Relaxed surfaces of NiSn (P63/mmc)

Miller indices refer to the conventional cell with roughly a = 4.0 Å, c = 5.0 Å. A slab's termination, or an adsorbate's site, needn't be the most stable one. Unless it was free, the lattice is the bulk crystal's, which may come from another functional.

A (10-10) slab with Cl added as an adsorbate (ClNi12Sn12), relaxed in RPBE with the first 14 atoms held:
25
Lattice="4.0299 5.1331 0 -4.0299 5.1331 0 0 0 23.5867" pbc="T T F"
Sn 0 3.85 6.038
Sn 0 8.983 6.038
Ni -2.015 5.143 7.077
Ni 2.015 5.143 7.077
Ni -2.015 7.69 7.077
Ni 2.015 7.69 7.077
Sn 0 1.283 8.206
Sn 0 6.416 8.206
Sn -2.015 3.85 9.361
Sn 2.015 3.85 9.361
Ni 0 0 10.543
Ni 0 2.567 10.543
Ni 0 5.133 10.543
Ni 0 7.7 10.543
Sn -2.015 6.385 11.787
Sn 2.015 6.448 11.787
Sn 0.035 3.85 12.85
Sn -0.035 8.983 12.85
Ni -2.015 2.604 14.081
Ni 2.015 2.578 14.061
Ni -2.015 5.095 14.081
Ni 2.015 5.122 14.061
Sn 0 1.283 15.072
Sn 0 6.416 15.072
Cl -2.015 3.85 16.11

A (10-10) slab with Cl added as an adsorbate (ClNi12Sn12), relaxed in RPBE with the first 14 atoms held:
25
Lattice="4.0299 5.1331 0 -4.0299 5.1331 0 0 0 23.5867" pbc="T T F"
Sn 0 3.85 6.038
Sn 0 8.983 6.038
Ni -2.015 5.143 7.077
Ni 2.015 5.143 7.077
Ni -2.015 7.69 7.077
Ni 2.015 7.69 7.077
Sn 0 1.283 8.206
Sn 0 6.416 8.206
Sn -2.015 3.85 9.361
Sn 2.015 3.85 9.361
Ni 0 0 10.543
Ni 0 2.567 10.543
Ni 0 5.133 10.543
Ni 0 7.7 10.543
Sn -2.008 6.416 11.693
Sn 2.008 6.416 11.693
Sn 0 3.879 12.896
Sn 0 8.953 12.896
Ni -2.01 2.565 13.986
Ni 2.01 2.565 13.986
Ni -2.02 5.133 13.985
Ni 2.02 5.133 13.985
Sn 0 1.283 15.037
Sn 0 6.415 15.065
Cl 0 1.297 17.446
